Relaxed surfaces of CuInZn3S5 (C2221)

Miller indices refer to the conventional cell with roughly a = 5.5 Å, b = 27.4 Å, c = 5.5 Å. A slab's termination, or an adsorbate's site, needn't be the most stable one. Unless it was free, the lattice is the bulk crystal's, which may come from another functional.

A (101) slab with O added as an adsorbate (8 Cu, 8 In, 1 O, 40 S and 24 Zn atoms), relaxed in r2SCAN with the first 40 atoms held:
81
Lattice="7.6941 0 0 0 27.3146 0 0 0 20.3313" pbc="T T F"
S 0.97 10.724 5.772
S 0.825 16.435 5.818
S 4.898 16.403 5.819
S 0.924 21.833 5.83
S 4.773 21.832 5.84
S 4.582 0.147 5.877
S 4.816 10.648 5.893
S 0.982 0.021 5.973
S 0.992 5.396 6.045
S 4.843 5.45 6.031
In 2.852 15.307 6.432
Zn 2.847 20.79 6.405
Zn 6.697 20.798 6.409
Zn 2.805 9.707 6.506
Zn 6.83 9.707 6.506
Cu 6.713 15.309 6.464
Zn 2.934 4.402 6.63
Zn 6.748 4.39 6.626
Cu 2.862 26.284 6.578
In 6.533 26.312 6.55
Cu 0.944 11.917 7.712
Zn 0.909 17.725 7.728
Zn 4.801 17.731 7.708
S 6.885 13.507 7.768
Zn 0.933 23.095 7.76
Zn 4.761 23.077 7.782
S 2.85 24.444 7.845
Cu 4.845 1.161 7.912
Zn 0.986 6.725 7.934
Zn 4.84 6.733 7.945
In 4.84 12.128 7.865
S 2.853 19.058 7.886
S 6.701 19.07 7.898
S 2.73 13.439 8.006
In 1.024 1.35 8.053
S 6.629 2.691 8.142
S 2.908 8.062 8.085
S 6.764 8.071 8.099
S 6.689 24.402 8.082
S 3.074 2.711 8.16
S 0.976 10.772 9.749
Cu 2.835 14.912 9.748
S 1.053 16.372 9.695
S 4.658 16.37 9.666
S 0.922 21.72 9.731
S 4.782 21.713 9.744
In 6.7 14.977 9.811
S 4.956 27.097 9.824
S 0.98 5.415 9.934
S 4.828 5.404 9.947
Zn 2.851 20.385 9.894
Zn 6.699 20.364 9.909
Zn 2.887 9.429 10.045
S 4.823 10.801 10.003
In 2.846 25.783 9.967
Zn 2.881 4.073 10.123
Zn 6.773 4.066 10.102
Zn 6.754 9.44 10.067
Cu 6.744 25.568 10.12
S 0.801 27.164 10.061
Cu 4.997 12.588 11.314
Zn 0.951 18.043 11.257
Zn 4.743 18.015 11.258
Zn 0.858 23.355 11.322
Zn 4.882 23.355 11.325
Cu 0.969 1.653 11.363
In 4.827 1.655 11.39
Zn 0.975 7.143 11.421
Zn 4.826 7.141 11.421
In 1.172 12.556 11.478
S 3.259 13.881 11.698
S 6.691 19.036 11.798
S 2.853 19.114 11.812
S 2.871 24.305 11.936
S 2.783 2.748 12.012
S 6.855 2.777 12.011
S 2.899 8.184 11.986
S 6.75 8.184 11.998
S 6.767 13.742 11.965
S 6.718 24.375 12.056
O 3.274 14.905 12.809

A (101) slab with O added as an adsorbate (8 Cu, 8 In, 1 O, 40 S and 24 Zn atoms), relaxed in r2SCAN with the first 40 atoms held:
81
Lattice="7.6941 0 0 0 27.3146 0 0 0 20.3313" pbc="T T F"
S 0.97 10.724 5.772
S 0.825 16.435 5.818
S 4.898 16.403 5.819
S 0.924 21.833 5.83
S 4.773 21.832 5.84
S 4.582 0.147 5.877
S 4.816 10.648 5.893
S 0.982 0.021 5.973
S 0.992 5.396 6.045
S 4.843 5.45 6.031
In 2.852 15.307 6.432
Zn 2.847 20.79 6.405
Zn 6.697 20.798 6.409
Zn 2.805 9.707 6.506
Zn 6.83 9.707 6.506
Cu 6.713 15.309 6.464
Zn 2.934 4.402 6.63
Zn 6.748 4.39 6.626
Cu 2.862 26.284 6.578
In 6.533 26.312 6.55
Cu 0.944 11.917 7.712
Zn 0.909 17.725 7.728
Zn 4.801 17.731 7.708
S 6.885 13.507 7.768
Zn 0.933 23.095 7.76
Zn 4.761 23.077 7.782
S 2.85 24.444 7.845
Cu 4.845 1.161 7.912
Zn 0.986 6.725 7.934
Zn 4.84 6.733 7.945
In 4.84 12.128 7.865
S 2.853 19.058 7.886
S 6.701 19.07 7.898
S 2.73 13.439 8.006
In 1.024 1.35 8.053
S 6.629 2.691 8.142
S 2.908 8.062 8.085
S 6.764 8.071 8.099
S 6.689 24.402 8.082
S 3.074 2.711 8.16
Cu 2.858 15.008 9.638
S 0.965 10.74 9.724
S 1.037 16.411 9.673
S 4.699 16.376 9.67
S 0.93 21.727 9.732
S 4.787 21.718 9.745
In 6.731 14.968 9.801
S 4.957 27.096 9.823
S 0.981 5.418 9.936
Zn 2.857 20.388 9.886
Zn 6.709 20.373 9.897
S 4.829 5.409 9.952
Zn 2.892 9.42 10.037
S 4.824 10.765 9.978
In 2.847 25.781 9.966
Zn 2.883 4.075 10.122
Zn 6.773 4.068 10.102
Zn 6.744 9.415 10.053
Cu 6.744 25.57 10.118
S 0.802 27.165 10.062
Zn 0.955 18.062 11.238
Zn 4.774 18.053 11.218
Zn 0.862 23.358 11.326
Zn 4.887 23.359 11.325
In 4.831 1.646 11.398
Cu 0.971 1.653 11.364
Zn 0.977 7.143 11.424
Zn 4.824 7.144 11.43
Cu 4.822 12.466 11.434
O 2.687 14.629 11.613
In 1.035 12.292 11.652
S 2.869 19.114 11.805
S 6.707 19.07 11.806
S 6.674 13.642 11.891
S 2.876 24.306 11.939
S 2.786 2.748 12.01
S 6.857 2.78 12.011
S 2.896 8.191 11.993
S 6.751 8.185 12.006
S 6.722 24.381 12.058
S 3.09 13.342 12.483

A (101) slab with S added as an adsorbate (8 Cu, 8 In, 41 S and 24 Zn atoms), relaxed in r2SCAN with the first 40 atoms held:
81
Lattice="7.6941 0 0 0 27.3146 0 0 0 20.3313" pbc="T T F"
S 0.97 10.724 5.772
S 0.825 16.435 5.818
S 4.898 16.403 5.819
S 0.924 21.833 5.83
S 4.773 21.832 5.84
S 4.582 0.147 5.877
S 4.816 10.648 5.893
S 0.982 0.021 5.973
S 0.992 5.396 6.045
S 4.843 5.45 6.031
In 2.852 15.307 6.432
Zn 2.847 20.79 6.405
Zn 6.697 20.798 6.409
Zn 2.805 9.707 6.506
Zn 6.83 9.707 6.506
Cu 6.713 15.309 6.464
Zn 2.934 4.402 6.63
Zn 6.748 4.39 6.626
Cu 2.862 26.284 6.578
In 6.533 26.312 6.55
Cu 0.944 11.917 7.712
Zn 0.909 17.725 7.728
Zn 4.801 17.731 7.708
S 6.885 13.507 7.768
Zn 0.933 23.095 7.76
Zn 4.761 23.077 7.782
S 2.85 24.444 7.845
Cu 4.845 1.161 7.912
Zn 0.986 6.725 7.934
Zn 4.84 6.733 7.945
In 4.84 12.128 7.865
S 2.853 19.058 7.886
S 6.701 19.07 7.898
S 2.73 13.439 8.006
In 1.024 1.35 8.053
S 6.629 2.691 8.142
S 2.908 8.062 8.085
S 6.764 8.071 8.099
S 6.689 24.402 8.082
S 3.074 2.711 8.16
S 1.022 16.358 9.687
S 4.659 16.36 9.658
S 0.925 21.725 9.732
S 4.78 21.716 9.746
S 0.993 10.811 9.768
Cu 2.833 14.871 9.775
In 6.676 14.935 9.832
S 4.956 27.095 9.824
S 0.983 5.417 9.937
S 4.832 5.409 9.95
Zn 2.849 20.387 9.891
Zn 6.702 20.376 9.899
Zn 2.892 9.431 10.046
S 4.827 10.755 9.953
In 2.847 25.783 9.967
Zn 2.885 4.078 10.123
Zn 6.776 4.07 10.103
Zn 6.776 9.447 10.053
Cu 6.743 25.568 10.122
S 0.801 27.163 10.061
Zn 0.937 18.042 11.226
Zn 4.759 18.039 11.205
Zn 0.86 23.36 11.325
Zn 4.883 23.36 11.325
Cu 0.972 1.652 11.363
In 4.833 1.653 11.392
Zn 0.985 7.147 11.422
Zn 4.835 7.154 11.419
Cu 4.813 12.258 11.601
In 1.024 12.511 11.575
S 2.851 19.093 11.798
S 6.692 19.053 11.794
S 6.549 13.616 11.934
S 2.873 24.306 11.938
S 2.787 2.747 12.01
S 6.859 2.778 12.011
S 2.906 8.19 11.99
S 6.762 8.196 11.991
S 2.61 14.478 11.977
S 6.718 24.376 12.06
S 3.085 12.561 12.954

A (101) slab with S added as an adsorbate (8 Cu, 8 In, 41 S and 24 Zn atoms), relaxed in r2SCAN with the first 40 atoms held:
81
Lattice="7.6941 0 0 0 27.3146 0 0 0 20.3313" pbc="T T F"
S 0.97 10.724 5.772
S 0.825 16.435 5.818
S 4.898 16.403 5.819
S 0.924 21.833 5.83
S 4.773 21.832 5.84
S 4.582 0.147 5.877
S 4.816 10.648 5.893
S 0.982 0.021 5.973
S 0.992 5.396 6.045
S 4.843 5.45 6.031
In 2.852 15.307 6.432
Zn 2.847 20.79 6.405
Zn 6.697 20.798 6.409
Zn 2.805 9.707 6.506
Zn 6.83 9.707 6.506
Cu 6.713 15.309 6.464
Zn 2.934 4.402 6.63
Zn 6.748 4.39 6.626
Cu 2.862 26.284 6.578
In 6.533 26.312 6.55
Cu 0.944 11.917 7.712
Zn 0.909 17.725 7.728
Zn 4.801 17.731 7.708
S 6.885 13.507 7.768
Zn 0.933 23.095 7.76
Zn 4.761 23.077 7.782
S 2.85 24.444 7.845
Cu 4.845 1.161 7.912
Zn 0.986 6.725 7.934
Zn 4.84 6.733 7.945
In 4.84 12.128 7.865
S 2.853 19.058 7.886
S 6.701 19.07 7.898
S 2.73 13.439 8.006
In 1.024 1.35 8.053
S 6.629 2.691 8.142
S 2.908 8.062 8.085
S 6.764 8.071 8.099
S 6.689 24.402 8.082
S 3.074 2.711 8.16
S 1.004 10.742 9.749
S 1.06 16.348 9.688
S 4.616 16.368 9.672
S 0.923 21.735 9.737
S 4.777 21.721 9.749
In 6.666 15.006 9.78
S 4.941 27.184 9.838
S 0.967 5.392 9.916
S 4.879 5.41 9.933
Cu 2.844 14.819 9.918
Zn 2.846 20.392 9.887
Zn 6.701 20.384 9.897
Zn 2.902 4.11 10.046
S 4.843 10.782 9.985
In 2.885 25.794 9.963
S 0.8 27.116 10.008
Zn 6.776 3.998 10.133
Zn 2.931 9.416 10.052
Zn 6.761 9.431 10.074
Cu 6.687 25.597 10.098
Zn 0.94 18.046 11.204
Zn 4.754 18.059 11.202
Cu 4.83 12.623 11.251
In 1.157 12.651 11.281
Zn 0.852 23.384 11.318
Zn 4.876 23.371 11.322
Zn 1.002 7.112 11.414
Zn 4.859 7.128 11.43
Cu 0.97 1.288 11.653
In 4.936 1.49 11.719
S 2.844 19.106 11.799
S 6.697 19.054 11.785
S 6.709 13.678 11.859
S 3.11 13.801 11.95
S 2.869 24.322 11.939
S 7.001 2.706 12.047
S 2.923 8.156 11.983
S 6.784 8.167 12.001
S 6.707 24.404 12.043
S 3.313 3.508 12.235
S 2.755 1.544 12.934

A (101) slab with S added as an adsorbate (8 Cu, 8 In, 41 S and 24 Zn atoms, net moment 2 μB), relaxed in r2SCAN with the first 40 atoms held:
81
Lattice="7.6941 0 0 0 27.3146 0 0 0 20.3313" pbc="T T F"
S 0.97 10.724 5.772
S 0.825 16.435 5.818
S 4.898 16.403 5.819
S 0.924 21.833 5.83
S 4.773 21.832 5.84
S 4.582 0.147 5.877
S 4.816 10.648 5.893
S 0.982 0.021 5.973
S 0.992 5.396 6.045
S 4.843 5.45 6.031
In 2.852 15.307 6.432
Zn 2.847 20.79 6.405
Zn 6.697 20.798 6.409
Zn 2.805 9.707 6.506
Zn 6.83 9.707 6.506
Cu 6.713 15.309 6.464
Zn 2.934 4.402 6.63
Zn 6.748 4.39 6.626
Cu 2.862 26.284 6.578
In 6.533 26.312 6.55
Cu 0.944 11.917 7.712
Zn 0.909 17.725 7.728
Zn 4.801 17.731 7.708
S 6.885 13.507 7.768
Zn 0.933 23.095 7.76
Zn 4.761 23.077 7.782
S 2.85 24.444 7.845
Cu 4.845 1.161 7.912
Zn 0.986 6.725 7.934
Zn 4.84 6.733 7.945
In 4.84 12.128 7.865
S 2.853 19.058 7.886
S 6.701 19.07 7.898
S 2.73 13.439 8.006
In 1.024 1.35 8.053
S 6.629 2.691 8.142
S 2.908 8.062 8.085
S 6.764 8.071 8.099
S 6.689 24.402 8.082
S 3.074 2.711 8.16
S 0.993 10.741 9.75
S 1.06 16.345 9.687
S 4.616 16.365 9.672
S 0.946 21.7 9.717
S 4.783 21.691 9.735
In 6.665 15.003 9.78
S 1.004 5.405 9.904
S 4.763 5.394 9.935
Cu 2.841 14.817 9.921
Zn 2.86 20.358 9.888
Zn 6.713 20.368 9.9
In 2.931 25.843 9.941
S 4.955 27.273 9.891
Zn 6.74 4.137 10.017
S 4.833 10.783 9.984
Zn 2.92 9.408 10.051
Zn 6.749 9.427 10.077
S 0.875 27.217 10.102
Zn 2.856 3.975 10.181
Cu 6.603 26.101 11.066
Zn 0.947 18.035 11.212
Zn 4.763 18.047 11.21
In 1.148 12.637 11.29
Cu 4.819 12.619 11.256
Zn 0.946 23.321 11.3
Zn 4.876 23.312 11.316
Zn 0.982 7.112 11.411
Zn 4.821 7.118 11.423
S 6.704 19.045 11.792
S 2.852 19.091 11.812
Cu 0.535 1.453 11.892
In 4.856 1.601 11.899
S 6.699 13.675 11.86
S 2.911 24.337 11.91
S 2.623 2.622 12.046
S 2.897 8.167 11.992
S 6.752 8.15 11.991
S 3.097 13.799 11.951
S 6.762 3.199 12.077
S 6.76 24.147 12.172
S 6.649 0.133 12.91

A (101) slab with S added as an adsorbate (8 Cu, 8 In, 41 S and 24 Zn atoms, net moment 0.7 μB), relaxed in r2SCAN with the first 40 atoms held:
81
Lattice="7.6941 0 0 0 27.3146 0 0 0 20.3313" pbc="T T F"
S 0.97 10.724 5.772
S 0.825 16.435 5.818
S 4.898 16.403 5.819
S 0.924 21.833 5.83
S 4.773 21.832 5.84
S 4.582 0.147 5.877
S 4.816 10.648 5.893
S 0.982 0.021 5.973
S 0.992 5.396 6.045
S 4.843 5.45 6.031
In 2.852 15.307 6.432
Zn 2.847 20.79 6.405
Zn 6.697 20.798 6.409
Zn 2.805 9.707 6.506
Zn 6.83 9.707 6.506
Cu 6.713 15.309 6.464
Zn 2.934 4.402 6.63
Zn 6.748 4.39 6.626
Cu 2.862 26.284 6.578
In 6.533 26.312 6.55
Cu 0.944 11.917 7.712
Zn 0.909 17.725 7.728
Zn 4.801 17.731 7.708
S 6.885 13.507 7.768
Zn 0.933 23.095 7.76
Zn 4.761 23.077 7.782
S 2.85 24.444 7.845
Cu 4.845 1.161 7.912
Zn 0.986 6.725 7.934
Zn 4.84 6.733 7.945
In 4.84 12.128 7.865
S 2.853 19.058 7.886
S 6.701 19.07 7.898
S 2.73 13.439 8.006
In 1.024 1.35 8.053
S 6.629 2.691 8.142
S 2.908 8.062 8.085
S 6.764 8.071 8.099
S 6.689 24.402 8.082
S 3.074 2.711 8.16
S 0.999 10.74 9.749
S 1.064 16.341 9.689
S 4.617 16.361 9.672
S 0.912 21.673 9.692
S 4.796 21.657 9.702
In 6.669 15.009 9.782
S 4.987 27.171 9.765
S 0.949 5.401 9.907
S 4.882 5.391 9.941
Cu 2.843 14.822 9.925
Zn 6.706 20.339 9.898
Zn 2.849 20.378 9.89
Zn 2.902 4.132 10.049
S 4.838 10.779 9.982
Zn 2.925 9.405 10.054
Zn 6.757 9.419 10.075
Cu 6.735 25.641 10.081
S 0.784 27.177 10.058
Zn 6.781 3.966 10.162
In 2.926 25.88 10.287
Zn 0.947 18.036 11.216
Zn 4.754 18.048 11.212
In 1.151 12.639 11.285
Cu 4.828 12.612 11.257
Zn 0.835 23.279 11.297
Zn 4.91 23.256 11.306
Zn 0.988 7.108 11.411
Zn 4.849 7.116 11.426
Cu 1.351 1.419 11.765
In 4.778 1.439 11.757
S 6.7 19.027 11.8
S 2.848 19.095 11.808
S 6.704 13.676 11.864
S 3.106 13.794 11.949
S 6.987 2.57 11.982
S 2.914 8.151 11.982
S 6.77 8.166 12.004
S 2.877 24.033 11.958
S 6.713 24.36 11.979
S 2.881 3.091 12.055
S 2.891 0.041 12.633

A (101) slab (8 Cu, 8 In, 40 S and 24 Zn atoms), relaxed in r2SCAN with the first 40 atoms held:
80
Lattice="7.6941 0 0 0 27.3146 0 0 0 20.3313" pbc="T T F"
S 0.97 10.724 5.772
S 0.825 16.435 5.818
S 4.898 16.403 5.819
S 0.924 21.833 5.83
S 4.773 21.832 5.84
S 4.582 0.147 5.877
S 4.816 10.648 5.893
S 0.982 0.021 5.973
S 0.992 5.396 6.045
S 4.843 5.45 6.031
In 2.852 15.307 6.432
Zn 2.847 20.79 6.405
Zn 6.697 20.798 6.409
Zn 2.805 9.707 6.506
Zn 6.83 9.707 6.506
Cu 6.713 15.309 6.464
Zn 2.934 4.402 6.63
Zn 6.748 4.39 6.626
Cu 2.862 26.284 6.578
In 6.533 26.312 6.55
Cu 0.944 11.917 7.712
Zn 0.909 17.725 7.728
Zn 4.801 17.731 7.708
S 6.885 13.507 7.768
Zn 0.933 23.095 7.76
Zn 4.761 23.077 7.782
S 2.85 24.444 7.845
Cu 4.845 1.161 7.912
Zn 0.986 6.725 7.934
Zn 4.84 6.733 7.945
In 4.84 12.128 7.865
S 2.853 19.058 7.886
S 6.701 19.07 7.898
S 2.73 13.439 8.006
In 1.024 1.35 8.053
S 6.629 2.691 8.142
S 2.908 8.062 8.085
S 6.764 8.071 8.099
S 6.689 24.402 8.082
S 3.074 2.711 8.16
S 1.061 16.346 9.688
S 4.615 16.368 9.672
S 0.924 21.728 9.732
S 4.779 21.718 9.746
S 0.996 10.746 9.752
In 6.665 15.008 9.778
S 4.956 27.097 9.824
S 0.984 5.413 9.934
S 4.832 5.401 9.946
Cu 2.849 14.815 9.918
Zn 2.848 20.389 9.887
Zn 6.702 20.382 9.897
Zn 2.924 9.42 10.049
S 4.835 10.787 9.986
In 2.847 25.784 9.966
Zn 2.885 4.075 10.123
Zn 6.777 4.068 10.102
Zn 6.752 9.438 10.072
Cu 6.744 25.574 10.12
S 0.802 27.164 10.063
Zn 0.94 18.044 11.203
Zn 4.755 18.058 11.202
Cu 4.824 12.624 11.259
In 1.152 12.652 11.288
Zn 0.859 23.362 11.326
Zn 4.883 23.363 11.325
Cu 0.973 1.651 11.366
In 4.833 1.651 11.398
Zn 0.989 7.142 11.421
Zn 4.838 7.134 11.427
S 2.844 19.104 11.8
S 6.697 19.051 11.785
S 6.705 13.682 11.861
S 2.872 24.306 11.938
S 2.787 2.746 12.012
S 6.86 2.777 12.012
S 2.912 8.177 11.992
S 6.761 8.175 12.001
S 3.105 13.803 11.955
S 6.718 24.379 12.059

A (101) slab (8 Cu, 8 In, 40 S and 24 Zn atoms), relaxed in HSE06+D4 with the first 40 atoms held:
80
Lattice="7.6941 0 0 0 27.3146 0 0 0 20.3313" pbc="T T F"
S 0.97 10.724 5.772
S 0.825 16.435 5.818
S 4.898 16.403 5.819
S 0.924 21.833 5.83
S 4.773 21.832 5.84
S 4.582 0.147 5.877
S 4.816 10.648 5.893
S 0.982 0.021 5.973
S 0.992 5.396 6.045
S 4.843 5.45 6.031
In 2.852 15.307 6.432
Zn 2.847 20.79 6.405
Zn 6.697 20.798 6.409
Zn 2.805 9.707 6.506
Zn 6.83 9.707 6.506
Cu 6.713 15.309 6.464
Zn 2.934 4.402 6.63
Zn 6.748 4.39 6.626
Cu 2.862 26.284 6.578
In 6.533 26.312 6.55
Cu 0.944 11.917 7.712
Zn 0.909 17.725 7.728
Zn 4.801 17.731 7.708
S 6.885 13.507 7.768
Zn 0.933 23.095 7.76
Zn 4.761 23.077 7.782
S 2.85 24.444 7.845
Cu 4.845 1.161 7.912
Zn 0.986 6.725 7.934
Zn 4.84 6.733 7.945
In 4.84 12.128 7.865
S 2.853 19.058 7.886
S 6.701 19.07 7.898
S 2.73 13.439 8.006
In 1.024 1.35 8.053
S 6.629 2.691 8.142
S 2.908 8.062 8.085
S 6.764 8.071 8.099
S 6.689 24.402 8.082
S 3.074 2.711 8.16
In 6.678 15.005 9.747
S 1.049 16.346 9.667
S 4.643 16.357 9.654
S 0.928 21.725 9.719
S 4.781 21.716 9.734
S 0.998 10.739 9.755
S 4.94 27.085 9.823
S 0.983 5.406 9.923
S 4.833 5.398 9.929
S 4.837 10.782 9.949
Cu 2.857 14.834 9.919
Zn 2.852 20.387 9.876
Zn 6.704 20.383 9.886
In 2.851 25.778 9.937
Zn 2.928 9.421 10.035
S 0.83 27.157 10.02
Zn 2.887 4.076 10.11
Zn 6.775 4.065 10.09
Zn 6.752 9.438 10.058
Cu 6.751 25.583 10.125
Zn 0.94 18.026 11.202
Zn 4.766 18.035 11.199
In 1.147 12.644 11.253
Cu 4.815 12.606 11.257
Zn 0.864 23.348 11.325
Zn 4.887 23.354 11.323
Cu 0.986 1.627 11.369
In 4.827 1.64 11.354
Zn 0.989 7.131 11.418
Zn 4.84 7.118 11.423
S 6.728 13.695 11.814
S 2.851 19.092 11.782
S 6.701 19.054 11.776
S 2.875 24.327 11.904
S 2.821 2.748 12
S 6.832 2.759 11.988
S 2.915 8.179 11.977
S 6.76 8.178 11.988
S 3.066 13.787 11.959
S 6.724 24.368 12.064

A (101) slab with S added as an adsorbate (8 Cu, 8 In, 41 S and 24 Zn atoms), relaxed in HSE06+D4 with the first 40 atoms held:
81
Lattice="7.6941 0 0 0 27.3146 0 0 0 20.3313" pbc="T T F"
S 0.97 10.724 5.772
S 0.825 16.435 5.818
S 4.898 16.403 5.819
S 0.924 21.833 5.83
S 4.773 21.832 5.84
S 4.582 0.147 5.877
S 4.816 10.648 5.893
S 0.982 0.021 5.973
S 0.992 5.396 6.045
S 4.843 5.45 6.031
In 2.852 15.307 6.432
Zn 2.847 20.79 6.405
Zn 6.697 20.798 6.409
Zn 2.805 9.707 6.506
Zn 6.83 9.707 6.506
Cu 6.713 15.309 6.464
Zn 2.934 4.402 6.63
Zn 6.748 4.39 6.626
Cu 2.862 26.284 6.578
In 6.533 26.312 6.55
Cu 0.944 11.917 7.712
Zn 0.909 17.725 7.728
Zn 4.801 17.731 7.708
S 6.885 13.507 7.768
Zn 0.933 23.095 7.76
Zn 4.761 23.077 7.782
S 2.85 24.444 7.845
Cu 4.845 1.161 7.912
Zn 0.986 6.725 7.934
Zn 4.84 6.733 7.945
In 4.84 12.128 7.865
S 2.853 19.058 7.886
S 6.701 19.07 7.898
S 2.73 13.439 8.006
In 1.024 1.35 8.053
S 6.629 2.691 8.142
S 2.908 8.062 8.085
S 6.764 8.071 8.099
S 6.689 24.402 8.082
S 3.074 2.711 8.16
S 4.676 16.349 9.643
S 1.013 16.352 9.668
S 0.925 21.721 9.72
S 4.779 21.714 9.735
S 1.001 10.812 9.773
Cu 2.853 14.856 9.784
In 6.682 14.944 9.791
S 4.938 27.083 9.824
S 0.984 5.414 9.928
S 4.834 5.408 9.935
S 4.833 10.75 9.914
Zn 2.849 20.382 9.879
Zn 6.701 20.375 9.888
In 2.849 25.778 9.937
Zn 2.898 9.434 10.032
Zn 6.782 9.45 10.038
S 0.827 27.156 10.018
Zn 2.886 4.08 10.108
Zn 6.777 4.071 10.088
Cu 6.75 25.581 10.127
Zn 0.93 18.021 11.221
Zn 4.764 18.016 11.201
In 4.833 1.653 11.338
Zn 0.861 23.346 11.323
Zn 4.886 23.353 11.322
Cu 0.984 1.627 11.366
Zn 0.991 7.141 11.421
Zn 4.84 7.145 11.416
In 1.027 12.54 11.51
Cu 4.826 12.252 11.571
S 2.851 19.08 11.78
S 6.691 19.053 11.783
S 6.578 13.638 11.879
S 2.872 24.326 11.903
S 2.821 2.747 11.994
S 6.835 2.766 11.987
S 2.913 8.198 11.978
S 6.765 8.204 11.979
S 2.589 14.491 12.005
S 6.722 24.365 12.066
S 3.046 12.576 12.914

A (101) slab with S added as an adsorbate (8 Cu, 8 In, 41 S and 24 Zn atoms), relaxed in HSE06+D4 with the first 40 atoms held:
81
Lattice="7.6941 0 0 0 27.3146 0 0 0 20.3313" pbc="T T F"
S 0.97 10.724 5.772
S 0.825 16.435 5.818
S 4.898 16.403 5.819
S 0.924 21.833 5.83
S 4.773 21.832 5.84
S 4.582 0.147 5.877
S 4.816 10.648 5.893
S 0.982 0.021 5.973
S 0.992 5.396 6.045
S 4.843 5.45 6.031
In 2.852 15.307 6.432
Zn 2.847 20.79 6.405
Zn 6.697 20.798 6.409
Zn 2.805 9.707 6.506
Zn 6.83 9.707 6.506
Cu 6.713 15.309 6.464
Zn 2.934 4.402 6.63
Zn 6.748 4.39 6.626
Cu 2.862 26.284 6.578
In 6.533 26.312 6.55
Cu 0.944 11.917 7.712
Zn 0.909 17.725 7.728
Zn 4.801 17.731 7.708
S 6.885 13.507 7.768
Zn 0.933 23.095 7.76
Zn 4.761 23.077 7.782
S 2.85 24.444 7.845
Cu 4.845 1.161 7.912
Zn 0.986 6.725 7.934
Zn 4.84 6.733 7.945
In 4.84 12.128 7.865
S 2.853 19.058 7.886
S 6.701 19.07 7.898
S 2.73 13.439 8.006
In 1.024 1.35 8.053
S 6.629 2.691 8.142
S 2.908 8.062 8.085
S 6.764 8.071 8.099
S 6.689 24.402 8.082
S 3.074 2.711 8.16
In 6.675 15.009 9.747
S 1.048 16.351 9.669
S 4.64 16.364 9.659
S 0.918 21.711 9.689
S 0.999 10.74 9.757
S 4.781 21.771 9.755
S 4.865 27.079 9.822
S 0.979 5.402 9.922
S 4.829 5.396 9.929
S 4.837 10.783 9.949
Cu 2.858 14.838 9.92
Zn 2.867 20.401 9.858
Zn 6.681 20.393 9.889
Zn 2.927 9.42 10.036
Cu 6.741 25.613 9.998
In 2.805 25.699 9.988
S 0.831 27.159 10.018
Zn 2.883 4.071 10.113
Zn 6.768 4.062 10.094
Zn 6.752 9.437 10.059
In 1.149 12.651 11.247
Zn 0.938 18.043 11.194
Zn 4.76 18.047 11.202
Cu 4.815 12.607 11.255
Cu 0.974 1.624 11.376
In 4.812 1.627 11.364
Zn 0.987 7.126 11.416
Zn 4.838 7.117 11.424
Zn 4.805 23.299 11.48
Zn 0.896 23.015 11.558
S 6.728 13.697 11.811
S 2.848 19.117 11.773
S 6.698 19.063 11.776
S 2.808 2.746 12.003
S 6.818 2.749 11.987
S 2.912 8.175 11.976
S 6.759 8.176 11.987
S 3.07 13.79 11.959
S 2.748 24.27 11.983
S 6.322 24.981 12.111
S 6.765 23.025 12.895
